Relaxed point defects in Cd4TeSe2S (I-42m)

Each is one defect in a periodic cell, named by the atoms that it adds and removes. Nearby atoms may have rearranged, and its site needn't be the most stable one. Unless it was free, the lattice is the bulk crystal's, which may come from another functional.

Cr in place of one Cd atom (Cd23CrS6Se12Te6, charge +4), loosely relaxed in r2SCAN+rVV10:
48
Lattice="3.0731 -9.2193 -6.1239 3.0731 9.2193 -6.1239 9.2193 -3.0731 6.1239" pbc="T T T"
Se 6.166 -3.074 -9.171
Cd 4.725 -4.743 -7.698
Cd 7.68 -1.46 -7.743
Cd 4.73 1.515 -7.745
S 6.205 -6.139 -6.198
Te 9.192 -3.116 -6.112
Te 15.353 -3.076 -6.123
Te 3.186 -3.017 -6.133
S 12.324 0.018 -6.066
S 6.143 6.157 -6.109
Te 9.002 2.876 -5.947
S 6.407 0.243 -5.837
Cd 4.766 -7.554 -4.681
Cd 10.951 -1.528 -4.653
Cd 4.602 4.766 -4.693
Cd 7.586 -4.813 -4.56
Cd 13.725 -4.715 -4.575
Cr 7.601 1.452 -4.555
Cd 4.736 -1.435 -4.47
Se 8.993 0.182 -3.303
Se 6.33 2.815 -3.293
Se 6.135 -9.15 -3.066
Se 3.167 -6.162 -3.079
Se 6.174 -3.136 -3.058
Se 3.016 -0.016 -3.105
Se 9.154 6.164 -3.105
Se 9.19 -6.142 -2.961
Se 12.301 -3.077 -3.011
Cd 7.857 -7.892 -1.554
Cd 4.425 -4.429 -1.584
Cd 1.599 -1.658 -1.554
Cd 10.628 -10.662 -1.544
Cd 10.658 -4.506 -1.499
Cd 7.678 -1.678 -1.504
Cd 4.419 1.506 -1.533
Cd 10.686 1.721 -1.538
Cd 7.856 4.528 -1.526
S 9.157 -3.085 -0.031
Te 12.231 -0.07 -0.02
Te 6.201 0.078 0.016
S 9.206 3.057 0.002
Cd 10.76 -7.764 1.52
Cd 4.479 -1.568 1.511
Cd 7.822 -4.428 1.629
Cd 10.529 -1.654 1.566
Cd 7.801 1.705 1.641
Se 9.216 -6.179 2.992
Se 9.181 0.002 3.091

Cr in place of one Cd atom (Cd23CrS6Se12Te6, atomic moments summing to 3.3 μB), relaxed in r2SCAN+rVV10:
48
Lattice="3.0731 -9.2193 -6.1239 3.0731 9.2193 -6.1239 9.2193 -3.0731 6.1239" pbc="T T T"
Se 6.166 -3.082 -9.203
Cd 4.736 -4.715 -7.686
Cd 7.569 -1.425 -7.683
Cd 4.72 1.43 -7.69
S 6.178 -6.139 -6.146
Te 3.102 -3.051 -6.131
Te 9.226 -3.07 -6.134
S 6.203 0.059 -6.118
S 6.151 6.134 -6.123
Te 9.096 2.94 -5.997
Cd 4.74 -7.571 -4.61
Cd 7.582 -4.708 -4.576
Cd 13.726 -4.715 -4.566
Cd 4.758 -1.407 -4.581
Cd 10.845 -1.396 -4.579
Cr 7.507 1.342 -4.573
Cd 4.737 4.681 -4.578
Se 6.141 -9.21 -3.065
Se 3.097 -6.155 -3.076
Se 12.282 -3.057 -3.077
Se 3.092 0.002 -3.066
Se 9.199 0.091 -3.14
Se 6.224 3.035 -3.143
Se 9.222 6.138 -3.059
Se 9.194 -6.143 -3.023
Se 6.149 -3.085 -3.033
Cd 10.654 -4.481 -1.55
Cd 1.66 -1.653 -1.555
Cd 7.817 -1.592 -1.582
Cd 4.545 1.67 -1.584
Cd 7.79 4.482 -1.555
Cd 10.638 -10.643 -1.548
Cd 7.755 -7.785 -1.511
Cd 4.514 -4.539 -1.517
Cd 10.644 1.661 -1.547
S 9.229 -9.205 0.006
S 9.184 -3.077 -0.013
Te 0.004 -0.005 -0.01
Te 6.145 0.003 0.016
Te 12.278 -0.013 -0.007
S 9.216 3.076 0.02
Cd 10.67 -7.779 1.545
Cd 7.757 -4.53 1.526
Cd 10.63 -1.663 1.548
Cd 4.492 -1.656 1.559
Cd 7.782 1.658 1.575
Se 9.222 -6.14 3.053
Se 9.219 0.001 3.067

Cr in place of one Cd atom (Cd23CrS6Se12Te6, charge -2, atomic moments summing to 3.3 μB), relaxed in r2SCAN+rVV10:
48
Lattice="3.0731 -9.2193 -6.1239 3.0731 9.2193 -6.1239 9.2193 -3.0731 6.1239" pbc="T T T"
Se 6.16 -3.085 -9.203
Cd 4.719 -4.707 -7.676
Cd 7.559 -1.416 -7.677
Cd 4.738 1.413 -7.676
S 6.15 -6.138 -6.126
Te 9.234 -3.057 -6.124
Te 3.091 -3.044 -6.11
S 6.178 0.025 -6.136
Te 3.084 3.077 -6.127
Te 9.104 2.96 -6.007
Cd 4.736 -7.566 -4.561
Cd 7.576 -4.699 -4.574
Cd 13.717 -4.731 -4.577
Cd 4.775 -1.37 -4.572
Cd 10.851 -1.368 -4.546
Cr 7.435 1.307 -4.54
Cd 4.771 4.691 -4.548
Se 6.162 -9.216 -3.057
Se 3.088 -6.134 -3.062
Se 9.218 -6.144 -3.061
Se 6.152 -3.061 -3.051
Se 12.292 -3.061 -3.084
Se 3.086 0.007 -3.054
Se 9.169 0.064 -3.12
Se 6.201 3.021 -3.105
Se 9.231 6.122 -3.071
Cd 10.633 -10.652 -1.558
Cd 10.654 -4.486 -1.564
Cd 1.656 -1.665 -1.566
Cd 7.838 -1.603 -1.585
Cd 10.634 1.623 -1.58
Cd 4.533 1.689 -1.57
Cd 7.77 4.478 -1.569
Cd 7.753 -7.729 -1.503
Cd 4.57 -4.537 -1.511
S 9.222 -9.206 -0.012
S 3.085 -3.085 -0.011
S 9.214 -3.072 -0.014
Te 0.013 -0.003 -0.002
Te 6.143 -0.007 -0.001
S 9.222 3.067 -0.01
Cd 10.653 -7.787 1.548
Cd 7.753 -4.539 1.476
Cd 10.652 -1.657 1.542
Cd 4.498 -1.663 1.559
Cd 7.798 1.65 1.552
Se 9.206 -6.136 3.044
Se 9.222 -0.004 3.061

Cr in place of one Cd atom (Cd63CrS16Se32Te16, charge +2, atomic moments summing to 1.9 μB), relaxed in r2SCAN+rVV10:
128
Lattice="0 -12.2924 -12.2479 -12.2924 0 -12.2479 12.2924 0 -12.2479" pbc="T T T"
Se -3.051 -12.284 -33.671
Cd -1.42 -10.823 -32.181
Te -3.089 -9.239 -30.62
S -0.004 -6.153 -30.619
S 0.162 -12.138 -30.458
Te 2.945 -9.348 -30.489
Cd -4.755 -10.878 -29.065
Cr 1.423 -10.878 -29.071
Cd -1.452 -7.574 -29.117
Se 2.916 -12.144 -27.706
Se 0.155 -9.38 -27.713
Se -3.056 -6.175 -27.561
Cd -7.796 -10.653 -26.059
Cd 4.516 -10.602 -26.052
Cd 1.691 -7.783 -26.054
Cd -1.646 -4.496 -26.054
Cd -1.649 -10.709 -26.037
Cd -4.509 -7.809 -26.044
Te 0.004 -12.289 -24.463
S -3.053 -9.24 -24.522
S 3.069 -9.227 -24.508
S 9.211 -9.222 -24.503
Te -6.142 -6.154 -24.489
Te 0.003 -6.177 -24.524
Te 6.143 -6.155 -24.503
S 3.077 -3.088 -24.502
Cd -10.638 -10.652 -22.988
Cd 7.79 -10.647 -22.952
Cd 1.651 -4.508 -22.951
Cd -4.504 -10.652 -22.941
Cd 1.66 -10.634 -22.915
Cd -7.799 -7.807 -22.95
Cd -1.648 -7.81 -22.942
Cd 4.505 -7.792 -22.939
Cd -4.493 -4.499 -22.942
Cd -1.64 -1.649 -22.948
Se -9.213 -12.285 -21.451
Se -12.276 -9.228 -21.454
Se -6.173 -9.232 -21.405
Se 0 -9.221 -21.432
Se 6.149 -9.225 -21.44
Se -9.226 -6.182 -21.409
Se 9.216 -6.154 -21.44
Se -3.062 -6.147 -21.435
Se 3.074 -6.148 -21.438
Se 0.017 -3.057 -21.418
Se 6.148 -3.081 -21.436
Cd -7.564 -10.914 -19.919
Cd -1.422 -10.882 -19.927
Cd 4.721 -10.87 -19.923
Cd -10.912 -7.572 -19.926
Cd -4.707 -7.577 -19.923
Cd 1.431 -7.577 -19.92
Cd 7.565 -7.568 -19.935
Cd -7.572 -4.716 -19.925
Cd -1.413 -4.726 -19.915
Cd 4.73 -4.731 -19.934
Cd -4.719 -1.42 -19.917
Cd 1.482 -1.427 -19.93
Te -3.061 -9.222 -18.383
Te 3.075 -9.227 -18.38
S -6.16 -6.166 -18.373
S 0.004 -6.153 -18.373
S 6.152 -6.147 -18.38
Te 3.066 -3.092 -18.365
Te 9.218 -3.086 -18.371
Te -3.037 -3.042 -18.364
S 6.151 -0.006 -18.366
Cd 4.728 -1.449 -16.86
Cd -4.678 -10.88 -16.834
Cd 1.424 -10.875 -16.826
Cd -7.557 -7.56 -16.792
Cd -1.421 -7.579 -16.819
Cd 4.724 -7.578 -16.838
Cd 1.428 -4.761 -16.812
Cd -10.881 -4.69 -16.836
Cd -4.711 -4.72 -16.828
Cd 7.57 -4.726 -16.82
Cd -7.579 -1.433 -16.824
Cd -1.409 -1.419 -16.764
Se -6.138 -9.232 -15.342
Se 0.002 -9.224 -15.316
Se 6.143 -9.219 -15.317
Se 3.084 -6.16 -15.313
Se -9.23 -6.144 -15.341
Se -3.074 -6.15 -15.318
Se -6.144 -3.083 -15.322
Se 0.005 -3.096 -15.309
Se 6.125 -3.061 -15.31
Se -3.089 -0.004 -15.313
Cd -1.643 -10.637 -13.8
Cd -4.497 -7.788 -13.801
Cd 1.645 -7.801 -13.806
Cd -7.784 -4.502 -13.801
Cd -1.662 -4.519 -13.781
Cd 4.491 -4.515 -13.792
Cd -10.632 -1.654 -13.803
Cd -4.516 -1.668 -13.785
Cd 1.587 -1.652 -13.783
Cd 7.805 -1.648 -13.805
S 3.081 -9.221 -12.263
S 3.06 -3.058 -12.273
S 9.223 -3.075 -12.252
Te -6.148 0 -12.251
Te 6.12 -0.001 -12.277
Te 0.003 -6.154 -12.247
S -3.081 -3.084 -12.249
Cd -1.662 -7.79 -10.709
Cd -4.506 -4.511 -10.698
Cd 1.646 -4.509 -10.694
Cd -7.778 -1.668 -10.711
Cd -1.667 -1.669 -10.689
Cd 4.488 -1.652 -10.693
Se -0.004 -3.083 -9.195
Se 6.15 -3.069 -9.188
Se -3.078 -0.009 -9.191
Se 3.074 -0.005 -9.187
Cd -1.439 -4.719 -7.687
Cd -4.71 -1.445 -7.681
Cd 1.413 -1.426 -7.682
Te 3.069 -3.072 -6.142
S -0.002 -0.007 -6.131
S 6.141 -0.008 -6.129
Cd -1.424 -1.429 -4.583
Se -0.003 -3.072 -3.064
Se -3.063 -0.006 -3.062
Se 3.074 -0.008 -3.07
Te 0 -0.008 -0.013

Cr in place of one Cd atom (Cd63CrS16Se32Te16, charge -1, atomic moments summing to 3.9 μB), relaxed in r2SCAN+rVV10:
128
Lattice="0 -12.2924 -12.2479 -12.2924 0 -12.2479 12.2924 0 -12.2479" pbc="T T T"
Cd -1.41 -10.871 -32.171
S -6.143 -12.289 -30.617
S 0.02 -12.268 -30.632
Te 2.969 -9.321 -30.496
Cd -4.707 -10.86 -29.07
Cr 1.305 -11.008 -29.03
Cd -1.378 -7.607 -29.038
Se 3.026 -12.233 -27.593
Se 0.064 -9.283 -27.6
Se -3.07 -12.281 -27.546
Cd 4.479 -10.657 -26.065
Cd -1.618 -10.601 -26.061
Cd 1.623 -7.819 -26.068
Cd -1.65 -4.502 -26.05
Cd -7.79 -10.64 -26.042
Cd -4.489 -7.786 -26.048
Te 6.147 -12.284 -24.496
S -3.074 -9.215 -24.489
S 3.074 -9.216 -24.497
Te 0.004 -6.145 -24.499
Cd 1.644 -10.646 -22.954
Cd 4.496 -7.792 -22.951
Cd -10.643 -10.637 -22.929
Cd -4.504 -10.637 -22.937
Cd 7.793 -10.639 -22.945
Cd -7.791 -7.786 -22.941
Cd -1.65 -7.784 -22.94
Cd -4.498 -4.492 -22.942
Cd 1.649 -4.497 -22.947
Cd -1.65 -1.643 -22.945
Se -9.206 -12.285 -21.437
Se 3.074 -12.289 -21.433
Se 9.216 -12.286 -21.44
Se -6.154 -9.216 -21.425
Se 0.002 -9.215 -21.433
Se 6.146 -9.211 -21.434
Se -9.22 -6.148 -21.425
Se -3.073 -6.135 -21.424
Se 3.077 -6.141 -21.435
Se -6.14 -3.067 -21.424
Se 0 -3.075 -21.443
Cd -1.428 -10.864 -19.923
Cd 4.727 -10.864 -19.922
Cd -7.625 -10.803 -19.871
Cd -10.803 -7.618 -19.868
Cd -4.728 -7.565 -19.92
Cd 1.426 -7.561 -19.922
Cd 7.579 -7.569 -19.917
Cd -7.568 -4.724 -19.92
Cd -1.431 -4.7 -19.909
Cd 4.716 -4.707 -19.917
Cd -4.705 -1.426 -19.91
Cd 1.411 -1.406 -19.926
S -6.155 -12.279 -18.381
S 0.001 -12.29 -18.373
Te -3.07 -9.213 -18.371
Te 3.075 -9.213 -18.373
Te 9.224 -9.212 -18.379
S -12.283 -6.158 -18.375
S -6.152 -6.149 -18.365
S 0.003 -6.135 -18.37
S 6.147 -6.139 -18.376
Te 3.077 -3.062 -18.382
Te -3.064 -3.059 -18.341
Cd -7.621 -7.62 -16.879
Cd -4.737 -10.86 -16.819
Cd 1.426 -10.863 -16.82
Cd -1.426 -7.56 -16.818
Cd 4.725 -7.561 -16.819
Cd -10.862 -4.74 -16.816
Cd -4.723 -4.719 -16.823
Cd 1.43 -4.695 -16.824
Cd 7.577 -4.716 -16.819
Cd -7.568 -1.427 -16.818
Cd -1.38 -1.37 -16.815
Cd 4.693 -1.378 -16.8
Se -3.074 -12.287 -15.315
Se 3.075 -12.29 -15.31
Se -6.151 -9.207 -15.313
Se 0.002 -9.213 -15.311
Se 6.147 -9.214 -15.312
Se -9.21 -6.155 -15.31
Se 9.231 -6.151 -15.325
Se -3.072 -6.139 -15.306
Se 3.072 -6.136 -15.313
Se -6.145 -3.072 -15.306
Se 0.007 -3.061 -15.301
Se 6.143 -3.061 -15.328
Cd -1.65 -10.64 -13.796
Cd -4.507 -7.793 -13.804
Cd 1.648 -7.782 -13.795
Cd -7.798 -4.51 -13.804
Cd -1.641 -4.485 -13.802
Cd 4.501 -4.48 -13.803
Cd -10.646 -1.648 -13.795
Cd -4.492 -1.641 -13.8
Cd 1.686 -1.612 -13.817
Cd 7.787 -1.646 -13.803
Te 0.004 -12.284 -12.251
Te -0.002 -6.135 -12.251
Te 6.148 -6.135 -12.256
S -9.214 -3.073 -12.252
S 9.219 -3.069 -12.254
Te -6.144 0.001 -12.251
S -3.073 -9.21 -12.25
S 3.073 -9.214 -12.248
Te -6.141 -6.141 -12.244
S -3.073 -3.071 -12.247
S 3.072 -3.069 -12.243
Te -0.005 -0.004 -12.247
Cd -1.64 -7.791 -10.692
Cd -4.498 -4.495 -10.695
Cd 1.653 -4.498 -10.69
Cd -7.797 -1.64 -10.693
Cd -1.641 -1.642 -10.7
Cd 4.504 -1.645 -10.695
Se 0.006 -9.2 -9.186
Se -3.072 -6.141 -9.189
Se -6.144 -3.069 -9.189
Se -0.001 -3.073 -9.184
Se -3.072 0.001 -9.188
Cd -1.414 -4.733 -7.666
Cd -4.73 -1.414 -7.67
Cd 1.427 -1.427 -7.675
Te -3.068 -3.068 -6.137
Te 3.073 -3.073 -6.123
Cd -1.428 -1.427 -4.573
Se 0.004 -3.074 -3.067

Cr in place of one Cd atom (Cd63CrS16Se32Te16, charge +1, atomic moments summing to 2.6 μB), relaxed in r2SCAN+rVV10:
128
Lattice="0 -12.2924 -12.2479 -12.2924 0 -12.2479 12.2924 0 -12.2479" pbc="T T T"
Cd -1.464 -10.846 -32.234
S 0.081 -12.191 -30.618
Te -3.073 -9.232 -30.624
S 0.001 -6.167 -30.613
Te 2.937 -9.355 -30.472
Cr 1.356 -10.967 -29.09
Cd -4.731 -10.873 -29.068
Cd -1.379 -7.641 -29.071
Se -3.057 -12.29 -27.572
Se 2.964 -12.101 -27.621
Se 0.197 -9.353 -27.644
Se -3.044 -6.19 -27.591
Cd -7.792 -10.652 -26.058
Cd -1.605 -10.683 -26.054
Cd -4.493 -7.807 -26.056
Cd -1.65 -4.516 -26.066
Cd 4.522 -10.592 -26.02
Cd 1.701 -7.792 -26.035
S -3.049 -9.248 -24.527
S 3.092 -9.204 -24.462
Te 0.004 -6.174 -24.516
Cd -10.643 -10.653 -22.978
Cd 7.777 -10.639 -22.962
Cd 1.656 -4.52 -22.963
Cd -1.655 -1.666 -22.969
Cd -4.501 -10.649 -22.94
Cd 1.662 -10.633 -22.916
Cd -7.802 -7.809 -22.944
Cd -1.649 -7.814 -22.946
Cd 4.52 -7.774 -22.911
Cd -4.502 -4.509 -22.949
Se -0.007 -3.095 -21.454
Se -6.179 -9.247 -21.408
Se -0.001 -9.22 -21.427
Se 6.162 -9.217 -21.421
Se -9.242 -6.187 -21.41
Se -3.082 -6.167 -21.436
Se 3.079 -6.132 -21.42
Cd 1.443 -1.45 -19.975
Cd -7.609 -10.893 -19.9
Cd -1.425 -10.88 -19.924
Cd 4.726 -10.868 -19.921
Cd -10.893 -7.616 -19.901
Cd -4.729 -7.588 -19.913
Cd 1.429 -7.57 -19.92
Cd 7.583 -7.564 -19.913
Cd -7.58 -4.74 -19.916
Cd -1.429 -4.743 -19.921
Cd 4.727 -4.705 -19.909
Cd -4.739 -1.434 -19.922
Te -3.067 -9.228 -18.376
Te 3.074 -9.224 -18.378
S -6.181 -6.19 -18.351
S 0.001 -6.15 -18.369
S 6.152 -6.14 -18.375
Te -3.062 -3.068 -18.369
Te 3.06 -3.065 -18.371
Te 9.221 -3.08 -18.374
S -6.148 -0.005 -18.372
S 6.131 -0.002 -18.363
Cd -4.706 -10.879 -16.825
Cd 1.423 -10.874 -16.824
Cd -7.601 -7.607 -16.783
Cd -1.427 -7.575 -16.815
Cd 4.725 -7.572 -16.832
Cd -10.877 -4.713 -16.825
Cd -4.729 -4.736 -16.824
Cd 1.426 -4.733 -16.818
Cd 7.577 -4.719 -16.817
Cd -7.575 -1.435 -16.819
Cd -1.407 -1.409 -16.835
Cd 4.658 -1.38 -16.818
Se -6.123 -9.218 -15.313
Se -0.001 -9.225 -15.315
Se 6.145 -9.221 -15.321
Se 3.076 -6.151 -15.319
Se -9.216 -6.132 -15.314
Se -3.063 -6.132 -15.311
Se -6.13 -3.072 -15.315
Se 0.01 -3.056 -15.325
Se 6.108 -3.049 -15.342
Se 9.221 -0.007 -15.313
Cd -1.654 -10.639 -13.8
Cd -4.486 -7.773 -13.794
Cd 1.646 -7.797 -13.807
Cd -7.772 -4.491 -13.795
Cd -1.638 -4.484 -13.798
Cd 4.491 -4.498 -13.806
Cd -10.636 -1.658 -13.803
Cd 7.784 -1.657 -13.818
Cd -4.483 -1.649 -13.799
Cd 1.619 -1.609 -13.804
S -3.076 -9.215 -12.252
S 3.076 -9.224 -12.264
Te 6.138 -6.161 -12.263
Te 0.004 -6.139 -12.258
S -9.211 -3.08 -12.252
S 3.051 -3.056 -12.278
S 9.208 -3.093 -12.276
Te -6.134 -0.001 -12.259
Te 6.129 -0.007 -12.262
Te -6.14 -6.142 -12.243
S -3.069 -3.074 -12.248
Te 0.003 -0.002 -12.201
Cd -1.655 -7.775 -10.71
Cd -4.495 -4.498 -10.692
Cd 1.649 -4.507 -10.693
Cd -7.77 -1.661 -10.71
Cd -1.66 -1.662 -10.679
Cd 4.483 -1.656 -10.694
Se 0 -9.221 -9.221
Se -3.071 -6.144 -9.187
Se -6.139 -3.075 -9.183
Se -0.003 -3.089 -9.185
Se 6.131 -3.092 -9.189
Se -9.213 -0.006 -9.216
Se -3.084 -0.008 -9.182
Se 3.075 -0.006 -9.18
Se 9.198 -0.018 -9.214
Cd -1.428 -4.729 -7.668
Cd -4.725 -1.432 -7.662
Cd 1.417 -1.431 -7.676
Te 3.069 -3.08 -6.131
S -0.002 -0.008 -6.129
Cd -1.426 -1.429 -4.578
Se -0.002 -3.076 -3.067
Se 3.073 -0.008 -3.069
Te -0.006 -0.01 -0.017

Cr in place of one Cd atom (Cd23CrS6Se12Te6, charge +2, atomic moments summing to 2 μB), relaxed in HSE06:
48
Lattice="3.0731 -9.2193 -6.1239 3.0731 9.2193 -6.1239 9.2193 -3.0731 6.1239" pbc="T T T"
Se 6.184 -3.058 -9.166
Cd 4.731 -4.72 -7.686
Cd 7.66 -1.421 -7.689
Cd 4.739 1.501 -7.691
S 6.197 -6.151 -6.183
Te 9.213 -3.123 -6.129
Te 3.152 -3.02 -6.128
S 6.318 0.154 -5.951
Te 9.076 2.927 -5.986
Cd 4.746 -7.572 -4.653
Cd 4.652 4.741 -4.658
Cd 7.578 -4.775 -4.563
Cd 13.728 -4.713 -4.569
Cd 10.911 -1.48 -4.641
Cd 4.751 -1.433 -4.494
Cr 7.552 1.393 -4.545
Se 9.076 0.108 -3.223
Se 6.266 2.935 -3.242
Se 6.15 -9.18 -3.074
Se 3.125 -6.159 -3.091
Se 3.051 0.001 -3.096
Se 9.19 -6.144 -2.983
Se 6.156 -3.138 -3.031
Se 12.305 -3.051 -3.024
Cd 1.627 -1.639 -1.562
Cd 4.495 1.571 -1.569
Cd 10.647 1.705 -1.568
Cd 7.837 4.492 -1.566
Cd 10.654 -10.649 -1.545
Cd 7.804 -7.847 -1.525
Cd 4.45 -4.507 -1.542
Cd 10.658 -4.494 -1.521
Cd 7.715 -1.637 -1.539
S 9.25 -9.204 0.03
S 3.068 -3.066 -0.004
S 9.161 -3.078 -0.027
Te 6.157 0.033 0.021
Te 12.229 -0.026 -0.029
S 9.202 3.062 0.015
Te 12.285 6.136 -0.008
Cd 10.721 -7.756 1.531
Cd 4.489 -1.627 1.539
Cd 7.782 -4.48 1.581
Cd 10.573 -1.656 1.553
Cd 7.775 1.669 1.609
Se 9.22 -6.154 3.024
Se 6.125 -3.061 3.05
Se 9.21 0.012 3.077

Cr in place of one Cd atom (Cd23CrS6Se12Te6, charge +1, atomic moments summing to 2.7 μB), relaxed in HSE06:
48
Lattice="3.0731 -9.2193 -6.1239 3.0731 9.2193 -6.1239 9.2193 -3.0731 6.1239" pbc="T T T"
Se 6.187 -3.098 -9.205
Cd 4.738 -4.723 -7.686
Cd 7.61 -1.441 -7.711
Cd 4.71 1.464 -7.727
S 6.207 -6.148 -6.178
Te 9.213 -3.095 -6.132
Te 3.12 -3.048 -6.138
S 6.203 0.062 -6.105
Te 9.081 2.935 -5.958
Cd 4.754 -7.568 -4.641
Cd 7.579 -4.742 -4.563
Cd 13.735 -4.706 -4.561
Cd 10.836 -1.407 -4.602
Cr 7.467 1.312 -4.581
Cd 4.729 4.675 -4.62
Cd 4.738 -1.44 -4.543
Se 6.323 2.977 -3.17
Se 6.146 -9.198 -3.073
Se 3.117 -6.155 -3.091
Se 12.262 -3.05 -3.067
Se 3.081 0.011 -3.087
Se 9.121 0.176 -3.146
Se 9.177 -6.151 -2.99
Se 6.152 -3.111 -3.027
Cd 1.658 -1.634 -1.554
Cd 7.761 -1.598 -1.566
Cd 4.55 1.619 -1.593
Cd 10.652 -10.638 -1.538
Cd 7.759 -7.822 -1.502
Cd 4.486 -4.537 -1.519
Cd 10.647 -4.493 -1.531
Cd 10.665 1.708 -1.539
Cd 7.842 4.504 -1.54
S 9.233 -9.204 0.027
S 3.081 -3.076 0
S 9.165 -3.072 -0.024
Te 0.004 -0.003 -0.007
Te 6.154 0.021 0.02
Te 12.261 -0.022 -0.023
S 9.215 3.073 0.041
Cd 10.694 -7.765 1.544
Cd 10.602 -1.658 1.545
Cd 4.498 -1.637 1.548
Cd 7.767 -4.503 1.561
Cd 7.77 1.664 1.604
Se 9.237 -6.132 3.044
Se 6.145 -3.056 3.063
Se 9.218 0.005 3.072

Cr in place of one Cd atom (Cd23CrS6Se12Te6, atomic moments summing to 3.4 μB), relaxed in HSE06:
48
Lattice="3.0731 -9.2193 -6.1239 3.0731 9.2193 -6.1239 9.2193 -3.0731 6.1239" pbc="T T T"
Se 6.163 -3.08 -9.201
Cd 4.731 -4.715 -7.682
Cd 7.586 -1.429 -7.693
Cd 4.721 1.441 -7.694
S 6.173 -6.138 -6.14
Te 3.097 -3.055 -6.128
Te 9.227 -3.07 -6.126
S 6.169 0.014 -6.136
Te 9.129 2.979 -6.022
Cd 4.738 -7.572 -4.604
Cd 7.58 -4.709 -4.567
Cd 13.726 -4.712 -4.574
Cd 4.741 -1.425 -4.569
Cd 10.846 -1.39 -4.57
Cr 7.472 1.33 -4.586
Cd 4.738 4.683 -4.578
Se 6.158 -9.212 -3.073
Se 3.096 -6.143 -3.077
Se 12.284 -3.06 -3.069
Se 3.09 0.01 -3.068
Se 9.172 0.084 -3.115
Se 6.218 3.031 -3.107
Se 9.199 -6.144 -3.029
Se 6.154 -3.08 -3.035
Cd 10.647 -10.644 -1.551
Cd 1.666 -1.647 -1.56
Cd 7.809 -1.602 -1.57
Cd 4.539 1.662 -1.571
Cd 10.647 1.66 -1.554
Cd 7.797 4.491 -1.556
Cd 7.76 -7.779 -1.513
Cd 4.523 -4.534 -1.52
Cd 10.651 -4.49 -1.545
S 9.232 -9.208 0.002
S 3.08 -3.082 -0.002
S 9.189 -3.079 -0.008
Te 0.011 -0.003 -0.013
Te 6.154 0.009 -0.001
Te 12.278 -0.011 -0.006
S 9.213 3.069 0.015
Cd 10.669 -7.777 1.546
Cd 7.76 -4.528 1.53
Cd 4.504 -1.648 1.546
Cd 10.63 -1.663 1.551
Cd 7.775 1.652 1.572
Se 9.23 -6.138 3.054
Se 6.149 -3.072 3.059
Se 9.223 0.002 3.065

Cr in place of one Cd atom (Cd23CrS6Se12Te6, charge -1, atomic moments summing to 3.9 μB), relaxed in HSE06:
48
Lattice="3.0731 -9.2193 -6.1239 3.0731 9.2193 -6.1239 9.2193 -3.0731 6.1239" pbc="T T T"
Se 6.157 -3.08 -9.204
Cd 4.719 -4.696 -7.669
Cd 7.566 -1.416 -7.681
Cd 4.729 1.424 -7.678
S 6.147 -0.001 -6.168
S 6.147 -6.132 -6.118
Te 9.236 -3.057 -6.132
Te 3.087 -3.046 -6.109
Te 3.083 3.078 -6.121
Te 9.126 2.979 -6.021
Cd 4.721 -7.573 -4.572
Cd 7.581 -4.685 -4.576
Cd 13.721 -4.721 -4.58
Cd 4.767 -1.375 -4.577
Cd 10.845 -1.38 -4.557
Cr 7.44 1.276 -4.568
Cd 4.764 4.681 -4.548
Se 6.164 -9.211 -3.066
Se 3.086 -6.13 -3.065
Se 9.22 -6.138 -3.059
Se 12.293 -3.062 -3.083
Se 9.192 0.043 -3.102
Se 6.193 3.026 -3.103
Se 6.152 -3.061 -3.045
Se 3.084 0.01 -3.046
Cd 10.639 -10.651 -1.556
Cd 10.658 -4.486 -1.555
Cd 1.659 -1.664 -1.56
Cd 7.843 -1.609 -1.579
Cd 10.635 1.617 -1.568
Cd 4.535 1.697 -1.569
Cd 7.759 4.475 -1.573
Cd 7.748 -7.724 -1.503
Cd 4.572 -4.541 -1.503
S 9.226 -9.206 -0.012
S 3.084 -3.083 -0.001
S 9.22 -3.075 0.004
Te 0.01 -0.004 -0.011
Te 6.145 -0.004 -0.01
S 9.221 3.072 -0.003
Cd 10.656 -7.783 1.545
Cd 7.75 -4.551 1.483
Cd 10.658 -1.65 1.548
Cd 7.784 1.643 1.541
Cd 4.509 -1.653 1.552
Se 9.216 -6.142 3.057
Se 6.157 -3.089 3.058
Se 9.223 0.006 3.065

Cr in place of one Cd atom (Cd23CrS6Se12Te6, charge +4, atomic moments summing to 3.3 μB), relaxed in HSE06:
48
Lattice="3.0731 -9.2193 -6.1239 3.0731 9.2193 -6.1239 9.2193 -3.0731 6.1239" pbc="T T T"
Se 6.174 -3.026 -9.163
Cd 4.756 -4.727 -7.691
Cd 7.657 -1.405 -7.668
Cd 4.751 1.492 -7.679
S 6.206 -6.154 -6.176
Te 9.22 -3.129 -6.13
Te 3.154 -2.994 -6.126
S 6.137 6.139 -6.101
Te 9.074 2.933 -5.985
S 6.306 0.152 -5.947
Cd 4.755 -7.552 -4.642
Cd 7.579 -4.758 -4.559
Cd 13.689 -4.735 -4.578
Cd 10.894 -1.461 -4.64
Cd 4.659 4.719 -4.637
Cd 4.779 -1.42 -4.479
Cr 7.547 1.393 -4.548
Se 9.072 0.109 -3.225
Se 6.263 2.934 -3.229
Se 6.138 -9.189 -3.072
Se 3.11 -6.152 -3.087
Se 3.029 -0.004 -3.076
Se 9.201 -6.14 -2.984
Se 6.149 -3.141 -3.021
Se 12.328 -3.039 -3.039
Cd 10.613 -10.631 -1.56
Cd 1.659 -1.688 -1.557
Cd 7.719 -1.638 -1.555
Cd 4.511 1.576 -1.586
Cd 10.64 1.698 -1.593
Cd 7.832 4.488 -1.569
Cd 7.782 -7.827 -1.528
Cd 4.453 -4.508 -1.529
Cd 10.649 -4.471 -1.544
S 9.244 -9.198 0.015
S 9.161 -3.076 -0.034
Te 6.156 0.02 0.036
Te 12.222 -0.013 -0.031
S 9.203 3.046 0.005
Cd 10.713 -7.777 1.518
Cd 10.581 -1.673 1.531
Cd 4.487 -1.631 1.547
Cd 7.785 -4.49 1.568
Cd 7.765 1.671 1.603
Se 9.24 -6.148 3.017
Se 6.141 -3.071 3.055
Se 9.232 0.001 3.09
Te 9.222 -3.082 6.112
